Relaxed surfaces of V3Ni10Zn (C2/m)

Miller indices refer to the conventional cell with roughly a = 7.1 Å, b = 6.9 Å, c = 12.7 Å, beta = 98.1°. A slab's termination, or an adsorbate's site, needn't be the most stable one. Unless it was free, the lattice is the bulk crystal's, which may come from another functional.

A (001) slab with C added as an adsorbate (CNi20V6Zn2), relaxed in RPBE with the first 20 atoms held:
29
Lattice="5.0478 0 0 -0.0931 5.047 0 0 0 25.6453" pbc="T T F"
Zn 3.745 1.279 5.897
Ni 1.221 1.278 6.231
Ni 1.176 3.801 6.245
Ni 3.699 3.803 6.231
Ni 2.563 0.074 7.918
Ni 4.928 2.483 7.918
V 2.411 2.589 7.958
V -0.061 5.016 7.958
Ni 1.175 3.802 9.743
Ni 1.222 1.279 9.756
Ni 3.745 1.279 9.776
Ni 3.699 3.802 9.756
V 2.51 0.02 11.573
Ni 5.036 0.012 11.573
Ni 2.455 2.545 11.573
V 4.981 2.537 11.573
Ni 1.221 1.279 13.389
Ni 3.745 1.279 13.369
Ni 1.175 3.802 13.402
Ni 3.699 3.802 13.389
V 2.417 2.583 15.148
V -0.067 5.022 15.148
Ni 2.563 0.075 15.231
Ni 4.926 2.481 15.251
Ni 1.268 1.297 16.976
Ni 1.121 3.748 16.988
Ni 3.716 3.847 16.976
Zn 3.905 1.439 17.4
C 2.378 5.028 17.352

A (001) slab with C added as an adsorbate (CNi20V6Zn2), relaxed in RPBE with the first 20 atoms held:
29
Lattice="5.0478 0 0 -0.0931 5.047 0 0 0 25.6453" pbc="T T F"
Zn 3.745 1.279 5.897
Ni 1.221 1.278 6.231
Ni 1.176 3.801 6.245
Ni 3.699 3.803 6.231
Ni 2.563 0.074 7.918
Ni 4.928 2.483 7.918
V 2.411 2.589 7.958
V -0.061 5.016 7.958
Ni 1.175 3.802 9.743
Ni 1.222 1.279 9.756
Ni 3.745 1.279 9.776
Ni 3.699 3.802 9.756
V 2.51 0.02 11.573
Ni 5.036 0.012 11.573
Ni 2.455 2.545 11.573
V 4.981 2.537 11.573
Ni 1.221 1.279 13.389
Ni 3.745 1.279 13.369
Ni 1.175 3.802 13.402
Ni 3.699 3.802 13.389
Ni 2.552 0.058 15.215
Ni 4.943 2.495 15.215
V 2.425 2.575 15.167
V -0.068 5.023 15.158
Ni 1.208 1.246 17.031
Ni 3.732 3.816 17.031
Ni 1.078 3.897 17.09
C 2.371 2.628 17.268
Zn 3.849 1.177 17.364

A (001) slab with OH added as an adsorbate (HNi20OV6Zn2), relaxed in RPBE with the first 20 atoms held:
30
Lattice="5.0478 0 0 -0.0931 5.047 0 0 0 25.6453" pbc="T T F"
Zn 3.745 1.279 5.897
Ni 1.221 1.278 6.231
Ni 1.176 3.801 6.245
Ni 3.699 3.803 6.231
Ni 2.563 0.074 7.918
Ni 4.928 2.483 7.918
V 2.411 2.589 7.958
V -0.061 5.016 7.958
Ni 1.175 3.802 9.743
Ni 1.222 1.279 9.756
Ni 3.745 1.279 9.776
Ni 3.699 3.802 9.756
V 2.51 0.02 11.573
Ni 5.036 0.012 11.573
Ni 2.455 2.545 11.573
V 4.981 2.537 11.573
Ni 1.221 1.279 13.389
Ni 3.745 1.279 13.369
Ni 1.175 3.802 13.402
Ni 3.699 3.802 13.389
Ni 2.532 0.083 15.213
V 2.383 2.591 15.183
V -0.072 5.009 15.165
Ni 4.992 2.473 15.26
Ni 3.676 3.797 16.864
Ni 1.127 1.198 17.035
Ni 1.118 3.791 16.983
Zn 3.703 1.305 17.165
O 1.504 4.977 18.52
H 0.811 4.907 19.201

A (001) slab with OH added as an adsorbate (HNi20OV6Zn2), relaxed in RPBE with the first 20 atoms held:
30
Lattice="5.0478 0 0 -0.0931 5.047 0 0 0 25.6453" pbc="T T F"
Zn 3.745 1.279 5.897
Ni 1.221 1.278 6.231
Ni 1.176 3.801 6.245
Ni 3.699 3.803 6.231
Ni 2.563 0.074 7.918
Ni 4.928 2.483 7.918
V 2.411 2.589 7.958
V -0.061 5.016 7.958
Ni 1.175 3.802 9.743
Ni 1.222 1.279 9.756
Ni 3.745 1.279 9.776
Ni 3.699 3.802 9.756
V 2.51 0.02 11.573
Ni 5.036 0.012 11.573
Ni 2.455 2.545 11.573
V 4.981 2.537 11.573
Ni 1.221 1.279 13.389
Ni 3.745 1.279 13.369
Ni 1.175 3.802 13.402
Ni 3.699 3.802 13.389
Ni 4.934 2.443 15.246
V 2.412 2.563 15.194
V -0.049 5.011 15.155
Ni 2.55 0.122 15.261
Ni 3.692 3.809 16.845
Ni 1.185 3.764 16.864
Ni 1.181 1.195 17.019
Zn 3.672 1.306 17.316
O 0.091 1.297 18.7
H 0.147 0.485 19.232
